Relaxed structures from a DFT study of iPrOH adsorbed on bare CoSi2(111), ending in a Si-Co-Si trilayer

They can include metastable forms and reference structures, such as a clean host or a free molecule. Learned potentials proposed many of the starting structures, and made any amorphous part.

A slab (C3Co27H8OSi54), relaxed in r2SCAN+rVV10 with the first 27 atoms held:
93
Lattice="11.2586 0 0 -5.6293 9.7502 0 0 0 29" pbc="T T F"
Si 0 0 5
Si 3.753 0 5
Si 7.506 0 5
Si -1.876 3.25 5
Si 1.876 3.25 5
Si 5.629 3.25 5
Si -3.753 6.5 5
Si 0 6.5 5
Si 3.753 6.5 5
Co 0 2.167 5.766
Co 3.753 2.167 5.766
Co 7.506 2.167 5.766
Co -1.876 5.417 5.766
Co 1.876 5.417 5.766
Co 5.629 5.417 5.766
Co -3.753 8.667 5.766
Co 0 8.667 5.766
Co 3.753 8.667 5.766
Si 1.876 1.083 6.532
Si 5.629 1.083 6.532
Si 9.382 1.083 6.532
Si 0 4.333 6.532
Si 3.753 4.333 6.532
Si 7.506 4.333 6.532
Si -1.876 7.583 6.532
Si 1.876 7.583 6.532
Si 5.629 7.583 6.532
Si 0.001 2.165 8.031
Si 3.747 2.173 8.04
Si 7.52 2.174 8.041
Si -1.876 5.399 8.042
Si 1.884 5.4 8.042
Si 5.633 5.414 8.04
Si -3.762 8.669 8.042
Si 3.77 8.669 8.042
Si 0.006 8.664 8.05
Co 1.866 1.09 8.835
Co 5.635 1.091 8.84
Co 9.398 1.088 8.838
Co 0.004 4.316 8.838
Co -1.88 7.575 8.84
Co 1.891 7.575 8.844
Co 3.76 4.33 8.856
Co 7.508 4.331 8.855
Co 5.634 7.579 8.854
Si 3.75 0.001 9.559
Si 7.515 0.002 9.568
Si -1.873 3.248 9.645
Si 1.882 3.249 9.646
Si 0.003 6.49 9.568
Si 3.768 6.49 9.65
Si 7.502 6.492 9.646
Si -5.625 9.746 9.644
Si 5.634 3.257 9.651
Si 1.858 1.095 11.124
Si 5.638 1.099 11.145
Si 9.409 1.089 11.129
Si 0.009 4.307 11.128
Si 7.514 4.328 11.149
Si -1.885 7.569 11.146
Si 1.913 7.562 11.147
Si 5.639 7.577 11.148
Si 3.763 4.326 11.15
Co 3.744 0.008 11.826
Co 0.014 6.491 11.839
Co 1.888 9.743 11.838
Co 0.006 0.001 11.946
Co -1.864 3.244 11.947
Co 1.879 3.246 11.949
Co 5.637 3.245 11.96
Co -3.744 6.496 11.953
Co 3.768 6.491 11.959
Si -0.013 8.664 12.473
Si 3.749 2.15 12.572
Si 0.005 2.164 12.616
Si 7.518 2.153 12.56
Si -1.857 5.416 12.563
Si 1.871 5.414 12.569
Si 5.64 5.413 12.611
Si -3.741 8.677 12.561
Si 3.754 8.673 12.565
O -0.203 8.741 14.326
H 1.621 7.878 14.639
H -0.665 9.553 14.598
H 7.402 0.494 15.315
C 0.854 8.298 15.296
H -0.161 6.426 15.553
C 1.372 9.513 16.019
C 0.24 7.234 16.166
H 6.214 0.226 16.62
H 2.175 9.214 16.695
H 1.007 6.821 16.823
H -0.561 7.646 16.783

A slab (C3Co27H8OSi54), relaxed in r2SCAN+rVV10 with the first 27 atoms held:
93
Lattice="11.2586 0 0 -5.6293 9.7502 0 0 0 29" pbc="T T F"
Si 0 0 5
Si 3.753 0 5
Si 7.506 0 5
Si -1.876 3.25 5
Si 1.876 3.25 5
Si 5.629 3.25 5
Si -3.753 6.5 5
Si 0 6.5 5
Si 3.753 6.5 5
Co 0 2.167 5.766
Co 3.753 2.167 5.766
Co 7.506 2.167 5.766
Co -1.876 5.417 5.766
Co 1.876 5.417 5.766
Co 5.629 5.417 5.766
Co -3.753 8.667 5.766
Co 0 8.667 5.766
Co 3.753 8.667 5.766
Si 1.876 1.083 6.532
Si 5.629 1.083 6.532
Si 9.382 1.083 6.532
Si 0 4.333 6.532
Si 3.753 4.333 6.532
Si 7.506 4.333 6.532
Si -1.876 7.583 6.532
Si 1.876 7.583 6.532
Si 5.629 7.583 6.532
Si 0.005 2.165 8.031
Si 3.746 2.174 8.042
Si 7.521 2.172 8.042
Si -1.875 5.399 8.041
Si 1.884 5.4 8.042
Si 5.635 5.414 8.04
Si -3.763 8.668 8.041
Si 0.004 8.662 8.05
Si 3.77 8.668 8.041
Co 1.868 1.087 8.836
Co 5.633 1.089 8.84
Co 9.402 1.088 8.836
Co 0.006 4.316 8.838
Co -1.881 7.574 8.842
Co 1.889 7.574 8.842
Co 3.76 4.332 8.855
Co 7.51 4.33 8.854
Co 5.633 7.578 8.856
Si 3.751 0.001 9.565
Si 7.516 0.001 9.564
Si -1.872 3.247 9.645
Si 1.884 3.247 9.644
Si 5.634 3.256 9.646
Si 0.005 6.49 9.567
Si 7.5 6.49 9.649
Si -5.623 9.745 9.646
Si 3.766 6.491 9.65
Si 1.869 1.087 11.127
Si 5.643 1.096 11.146
Si 9.42 1.091 11.127
Si 0.01 4.306 11.129
Si 3.765 4.327 11.149
Si 7.516 4.325 11.148
Si -1.893 7.56 11.146
Si 1.906 7.568 11.147
Si 5.638 7.576 11.15
Co 7.533 0.002 11.831
Co 0.005 6.492 11.838
Co -1.874 9.74 11.836
Co -1.862 3.243 11.947
Co 1.882 3.24 11.944
Co -5.617 9.748 11.949
Co 5.639 3.243 11.953
Co 3.763 6.495 11.959
Co 7.508 6.49 11.958
Si 0.017 8.678 12.475
Si 3.754 2.148 12.561
Si 0.007 2.161 12.616
Si 7.52 2.15 12.564
Si -1.86 5.41 12.565
Si 1.87 5.411 12.558
Si 5.633 5.408 12.61
Si -3.74 8.671 12.568
Si 3.752 8.677 12.573
O 0.174 8.796 14.33
H -1.458 7.602 14.624
H 1.108 8.79 14.6
H 0.543 6.339 15.311
C -0.73 8.073 15.289
H 3.736 0.108 15.543
C 0.085 7.036 16.015
C -1.382 9.116 16.157
H 0.862 7.505 16.625
H -0.567 6.47 16.681
H -2.119 8.634 16.802
H -0.646 9.619 16.788

A slab (C3Co27H8OSi54), relaxed in r2SCAN+rVV10 with the first 27 atoms held:
93
Lattice="11.2586 0 0 -5.6293 9.7502 0 0 0 29" pbc="T T F"
Si 0 0 5
Si 3.753 0 5
Si 7.506 0 5
Si -1.876 3.25 5
Si 1.876 3.25 5
Si 5.629 3.25 5
Si -3.753 6.5 5
Si 0 6.5 5
Si 3.753 6.5 5
Co 0 2.167 5.766
Co 3.753 2.167 5.766
Co 7.506 2.167 5.766
Co -1.876 5.417 5.766
Co 1.876 5.417 5.766
Co 5.629 5.417 5.766
Co -3.753 8.667 5.766
Co 0 8.667 5.766
Co 3.753 8.667 5.766
Si 1.876 1.083 6.532
Si 5.629 1.083 6.532
Si 9.382 1.083 6.532
Si 0 4.333 6.532
Si 3.753 4.333 6.532
Si 7.506 4.333 6.532
Si -1.876 7.583 6.532
Si 1.876 7.583 6.532
Si 5.629 7.583 6.532
Si 0.001 2.149 8.041
Si 3.76 2.15 8.042
Si 7.511 2.164 8.04
Si -1.887 5.418 8.042
Si 1.88 5.412 8.05
Si 5.646 5.418 8.041
Si -3.749 8.665 8.031
Si -0.007 8.674 8.042
Si 3.768 8.672 8.042
Co 1.881 1.066 8.838
Co -0.005 4.324 8.842
Co 3.765 4.324 8.842
Co -1.885 7.588 8.836
Co 1.879 7.59 8.84
Co 5.648 7.588 8.836
Co 5.636 1.082 8.855
Co 9.386 1.08 8.854
Co 7.509 4.328 8.856
Si 7.51 0.006 9.646
Si 1.881 3.24 9.567
Si 9.376 3.24 9.649
Si -3.748 6.495 9.646
Si -0.002 6.501 9.564
Si 3.763 6.501 9.564
Si -5.625 9.747 9.645
Si -1.87 9.747 9.644
Si 5.642 3.241 9.651
Si 1.886 1.056 11.129
Si 5.64 1.077 11.149
Si 9.391 1.075 11.147
Si -0.017 4.31 11.146
Si 3.782 4.317 11.147
Si 7.513 4.326 11.15
Si -1.885 7.587 11.126
Si 1.889 7.596 11.146
Si 5.666 7.591 11.127
Co 1.881 3.241 11.838
Co 0.001 6.491 11.835
Co 3.779 6.502 11.832
Co -3.742 6.498 11.948
Co -5.616 9.743 11.947
Co -1.872 9.741 11.944
Co 5.638 3.245 11.959
Co 9.383 3.24 11.958
Co 1.885 9.743 11.953
Si 1.892 5.428 12.475
Si 0.016 2.16 12.565
Si 3.746 2.161 12.558
Si 7.508 2.158 12.61
Si -1.865 5.421 12.567
Si 5.628 5.426 12.573
Si 0.001 8.648 12.561
Si -3.747 8.662 12.615
Si 3.767 8.65 12.564
O 2.041 5.546 14.33
H 0.386 4.384 14.619
H 2.973 5.532 14.608
H 2.361 3.081 15.31
C 1.122 4.84 15.286
H -0.009 6.645 15.539
C 1.914 3.787 16.013
C 0.487 5.894 16.154
H 2.698 4.239 16.627
H 1.25 3.231 16.677
H -0.26 5.426 16.797
H 1.231 6.383 16.786

A slab (C3Co27H8OSi54), relaxed in r2SCAN+rVV10 with the first 27 atoms held:
93
Lattice="11.2586 0 0 -5.6293 9.7502 0 0 0 29" pbc="T T F"
Si 0 0 5
Si 3.753 0 5
Si 7.506 0 5
Si -1.876 3.25 5
Si 1.876 3.25 5
Si 5.629 3.25 5
Si -3.753 6.5 5
Si 0 6.5 5
Si 3.753 6.5 5
Co 0 2.167 5.766
Co 3.753 2.167 5.766
Co 7.506 2.167 5.766
Co -1.876 5.417 5.766
Co 1.876 5.417 5.766
Co 5.629 5.417 5.766
Co -3.753 8.667 5.766
Co 0 8.667 5.766
Co 3.753 8.667 5.766
Si 1.876 1.083 6.532
Si 5.629 1.083 6.532
Si 9.382 1.083 6.532
Si 0 4.333 6.532
Si 3.753 4.333 6.532
Si 7.506 4.333 6.532
Si -1.876 7.583 6.532
Si 1.876 7.583 6.532
Si 5.629 7.583 6.532
Si 0.005 2.151 8.043
Si 3.758 2.163 8.04
Si 7.508 2.15 8.041
Si 1.894 5.418 8.043
Si 5.623 5.418 8.04
Si -3.757 8.672 8.041
Si 0.015 8.675 8.042
Si 3.752 8.666 8.032
Si -1.868 5.412 8.051
Co 9.385 1.068 8.838
Co 0.014 4.325 8.843
Co 7.505 4.323 8.84
Co -1.867 7.589 8.841
Co 1.889 7.587 8.838
Co 5.618 7.59 8.834
Co 1.883 1.08 8.852
Co 5.633 1.082 8.854
Co 3.761 4.328 8.854
Si 0.004 -0.001 9.643
Si 3.759 0.005 9.645
Si -1.873 3.241 9.58
Si 1.892 3.241 9.644
Si 5.629 3.242 9.649
Si -3.754 6.5 9.553
Si 0.009 6.5 9.583
Si 3.755 6.496 9.641
Si 1.88 9.747 9.646
Si 1.887 1.076 11.146
Si 5.639 1.078 11.148
Si 9.389 1.06 11.13
Si 0.038 4.31 11.144
Si 3.767 4.327 11.147
Si 7.506 4.322 11.145
Si -1.867 7.593 11.15
Si 1.894 7.585 11.13
Si 5.607 7.596 11.123
Co 7.494 6.51 11.816
Co -1.861 3.243 11.857
Co 1.894 3.24 11.95
Co 0.008 6.486 11.862
Co 3.755 6.501 11.94
Co -5.628 9.746 11.945
Co -1.866 9.745 11.949
Co 1.885 9.741 11.947
Co 5.642 3.247 11.956
Si -1.877 5.414 12.505
Si -0.001 2.164 12.569
Si 3.764 2.162 12.607
Si 7.524 2.16 12.565
Si 1.879 5.418 12.565
Si 5.638 5.431 12.562
Si 0.009 8.649 12.573
Si -3.756 8.654 12.558
Si 3.757 8.663 12.612
O -2.287 5.584 14.35
H -3.233 5.842 14.323
H 0.04 4.441 14.846
H 8.975 3.584 14.909
C -2.04 4.534 15.392
C -0.577 4.609 15.731
H 7.239 4.785 16.22
H -0.325 5.582 16.156
H -0.34 3.831 16.457
C 8.283 4.826 16.537
H -2.768 5.806 16.971
H 8.422 4.07 17.311

A slab (C3Co27H8OSi54), relaxed in r2SCAN+rVV10 with the first 27 atoms held:
93
Lattice="11.2586 0 0 -5.6293 9.7502 0 0 0 29" pbc="T T F"
Si 0 0 5
Si 3.753 0 5
Si 7.506 0 5
Si -1.876 3.25 5
Si 1.876 3.25 5
Si 5.629 3.25 5
Si -3.753 6.5 5
Si 0 6.5 5
Si 3.753 6.5 5
Co 0 2.167 5.766
Co 3.753 2.167 5.766
Co 7.506 2.167 5.766
Co -1.876 5.417 5.766
Co 1.876 5.417 5.766
Co 5.629 5.417 5.766
Co -3.753 8.667 5.766
Co 0 8.667 5.766
Co 3.753 8.667 5.766
Si 1.876 1.083 6.532
Si 5.629 1.083 6.532
Si 9.382 1.083 6.532
Si 0 4.333 6.532
Si 3.753 4.333 6.532
Si 7.506 4.333 6.532
Si -1.876 7.583 6.532
Si 1.876 7.583 6.532
Si 5.629 7.583 6.532
Si 0.018 2.169 8.043
Si 3.743 2.168 8.041
Si 7.51 2.165 8.05
Si -1.86 5.425 8.042
Si 1.88 5.413 8.031
Si 5.623 5.424 8.041
Si -3.747 8.663 8.04
Si 0.002 8.651 8.041
Si 3.759 8.65 8.043
Co 5.625 1.077 8.84
Co 9.396 1.077 8.842
Co 0.017 4.338 8.838
Co 3.744 4.338 8.837
Co 7.511 4.342 8.842
Co 1.881 7.564 8.836
Co 1.882 1.077 8.855
Co -1.871 7.583 8.856
Co 5.636 7.582 8.854
Si 1.881 3.245 9.644
Si -1.866 3.251 9.568
Si 5.627 3.25 9.563
Si -3.747 6.51 9.649
Si 0.004 6.497 9.647
Si 3.759 6.498 9.644
Si -5.616 9.742 9.646
Si 1.881 9.74 9.564
Si -1.88 9.743 9.651
Si 1.887 1.076 11.149
Si 5.623 1.065 11.145
Si 9.408 1.066 11.148
Si 0.028 4.339 11.128
Si 3.744 4.338 11.127
Si 7.517 4.359 11.146
Si 1.884 7.547 11.126
Si -1.865 7.58 11.15
Si 5.64 7.579 11.148
Co -1.866 3.253 11.839
Co 5.638 3.25 11.833
Co 1.883 9.725 11.831
Co 1.884 3.25 11.945
Co 3.757 6.491 11.945
Co -3.744 6.503 11.958
Co 0.011 6.491 11.95
Co -5.621 9.745 11.953
Co -1.867 9.745 11.96
Si 7.522 2.147 12.473
Si -0.003 2.174 12.562
Si 3.765 2.175 12.557
Si -1.865 5.405 12.569
Si 1.882 5.413 12.615
Si 5.629 5.405 12.562
Si -3.748 8.668 12.61
Si 0.022 8.662 12.575
Si 3.745 8.663 12.562
O 7.542 1.961 14.328
H 7.055 1.166 14.607
H 7.383 3.978 14.614
H 5.257 2.941 15.306
C 7.401 3.113 15.283
H -1.728 3.167 15.535
C 6.091 2.968 16.009
C 8.632 3.124 16.15
H 6.082 2.064 16.625
H 5.951 3.824 16.671
H 8.674 2.235 16.784
H 8.609 4.006 16.792

A slab (C3Co27H8OSi54), relaxed in rev-vdW-DF2 with the first 27 atoms held:
93
Lattice="11.3464 0 0 -5.6732 9.8263 0 0 0 29.2262" pbc="T T F"
Si 0 0 5.039
Si 3.782 0 5.039
Si 7.564 0 5.039
Si -1.891 3.275 5.039
Si 1.891 3.275 5.039
Si 5.673 3.275 5.039
Si -3.782 6.551 5.039
Si 0 6.551 5.039
Si 3.782 6.551 5.039
Co 0 2.184 5.811
Co 3.782 2.184 5.811
Co 7.565 2.184 5.811
Co -1.891 5.459 5.811
Co 1.891 5.459 5.811
Co 5.673 5.459 5.811
Co -3.782 8.735 5.811
Co 0 8.735 5.811
Co 3.782 8.735 5.811
Si 1.891 1.091 6.583
Si 5.673 1.091 6.583
Si 9.455 1.091 6.583
Si 0 4.367 6.583
Si 3.782 4.367 6.583
Si 7.564 4.367 6.583
Si -1.891 7.642 6.583
Si 1.891 7.642 6.583
Si 5.673 7.642 6.583
Si 0.001 2.182 8.09
Si 3.774 2.19 8.102
Si 7.58 2.192 8.104
Si -1.89 5.441 8.104
Si 1.897 5.44 8.104
Si 5.677 5.456 8.103
Si -3.792 8.738 8.103
Si 0.005 8.732 8.116
Si 3.8 8.739 8.104
Co 1.878 1.1 8.907
Co 5.678 1.101 8.91
Co 9.473 1.098 8.91
Co 0.004 4.348 8.91
Co 3.788 4.363 8.929
Co 7.567 4.365 8.928
Co -1.896 7.633 8.91
Co 1.907 7.633 8.912
Co 5.678 7.639 8.927
Si 3.779 0.002 9.646
Si 7.574 0.001 9.652
Si -1.887 3.274 9.734
Si 1.896 3.274 9.735
Si 5.678 3.284 9.737
Si 0.004 6.541 9.653
Si 3.799 6.54 9.736
Si 7.56 6.543 9.733
Si -5.669 9.823 9.733
Si 1.873 1.104 11.218
Si 5.681 1.111 11.233
Si 9.479 1.097 11.222
Si 0.008 4.343 11.222
Si 3.792 4.36 11.244
Si 7.573 4.362 11.243
Si -1.903 7.628 11.234
Si 1.931 7.619 11.232
Si 5.683 7.637 11.242
Co 3.774 0.008 11.93
Co 0.015 6.545 11.941
Co 1.899 9.817 11.94
Co 0.005 0.001 12.052
Co -1.88 3.27 12.053
Co 1.894 3.272 12.055
Co 5.68 3.273 12.063
Co -3.775 6.546 12.057
Co 3.799 6.541 12.062
Si -0.015 8.732 12.587
Si 0.005 2.182 12.749
Si 3.78 2.167 12.71
Si 7.574 2.169 12.696
Si -1.872 5.461 12.702
Si 1.885 5.46 12.707
Si -3.77 8.743 12.699
Si 3.78 8.74 12.701
Si 5.684 5.455 12.75
O -0.219 8.809 14.488
H -0.679 9.64 14.746
H 1.654 8.014 14.766
H 7.408 0.574 15.429
C 0.877 8.414 15.439
H -0.067 6.495 15.726
C 1.375 9.651 16.149
C 0.326 7.324 16.331
H 6.256 0.268 16.776
H 2.212 9.381 16.809
H 1.132 6.935 16.97
H -0.477 7.709 16.978

A slab (C3Co27H8OSi54), relaxed in vdW-DF2 with the first 27 atoms held:
93
Lattice="11.6053 0 0 -5.8027 10.0505 0 0 0 29.8932" pbc="T T F"
Si 0 0 5.154
Si 3.869 0 5.154
Si 7.737 0 5.154
Si -1.934 3.35 5.154
Si 1.934 3.35 5.154
Si 5.802 3.35 5.154
Si -3.869 6.7 5.154
Si 0 6.7 5.154
Si 3.869 6.7 5.154
Co 0 2.234 5.944
Co 3.869 2.234 5.944
Co 7.737 2.234 5.944
Co -1.934 5.584 5.944
Co 1.934 5.584 5.944
Co 5.802 5.584 5.944
Co -3.869 8.934 5.944
Co 0 8.934 5.944
Co 3.869 8.934 5.944
Si 1.934 1.116 6.733
Si 5.802 1.116 6.733
Si 9.671 1.116 6.733
Si 0 4.466 6.733
Si 3.869 4.466 6.733
Si 7.737 4.466 6.733
Si -1.934 7.817 6.733
Si 1.934 7.817 6.733
Si 5.802 7.817 6.733
Si 0.002 2.232 8.267
Si 3.86 2.238 8.283
Si 7.758 2.239 8.284
Si -1.928 5.563 8.285
Si 1.939 5.563 8.284
Si 5.808 5.581 8.284
Si -3.876 8.941 8.284
Si 0.009 8.93 8.303
Si 3.889 8.941 8.283
Co 1.92 1.126 9.115
Co 5.811 1.127 9.115
Co 9.691 1.123 9.119
Co 0.005 4.446 9.118
Co 3.874 4.462 9.137
Co 7.743 4.463 9.136
Co -1.937 7.806 9.116
Co 1.955 7.806 9.116
Co 5.809 7.816 9.135
Si 3.867 0.001 9.87
Si 7.748 0 9.886
Si 0.006 6.691 9.885
Si -1.927 3.347 9.975
Si 1.938 3.348 9.976
Si 5.81 3.359 9.971
Si 3.888 6.689 9.972
Si 7.734 6.691 9.968
Si -5.798 10.049 9.974
Si 1.919 1.129 11.487
Si 5.816 1.142 11.5
Si 9.694 1.119 11.492
Si 0.012 4.445 11.492
Si 3.882 4.458 11.511
Si 7.751 4.46 11.51
Si -1.947 7.796 11.503
Si 1.99 7.787 11.495
Si 5.818 7.812 11.51
Co 3.866 0.005 12.202
Co 0.021 6.7 12.223
Co 1.941 10.035 12.225
Co 0.007 0 12.337
Co -1.919 3.344 12.337
Co 1.941 3.349 12.34
Co 5.814 3.349 12.34
Co -3.859 6.692 12.335
Co 3.895 6.687 12.342
Si -0.015 8.936 12.89
Si 3.871 2.217 13.026
Si 7.746 2.217 13.022
Si -1.913 5.589 13.026
Si 1.933 5.59 13.032
Si -3.853 8.94 13.018
Si 3.865 8.936 13.027
Si 0.008 2.232 13.068
Si 5.818 5.578 13.073
O -0.263 9.011 14.919
H -0.811 9.784 15.162
H 1.683 8.439 15.304
H 7.291 0.781 15.929
C 0.85 8.757 15.933
H 0.119 6.746 16.245
C 6.987 0.013 16.643
C 0.389 7.62 16.838
H 6.131 0.376 17.22
H 2.011 9.898 17.337
H -0.473 7.922 17.438
H 1.202 7.342 17.514
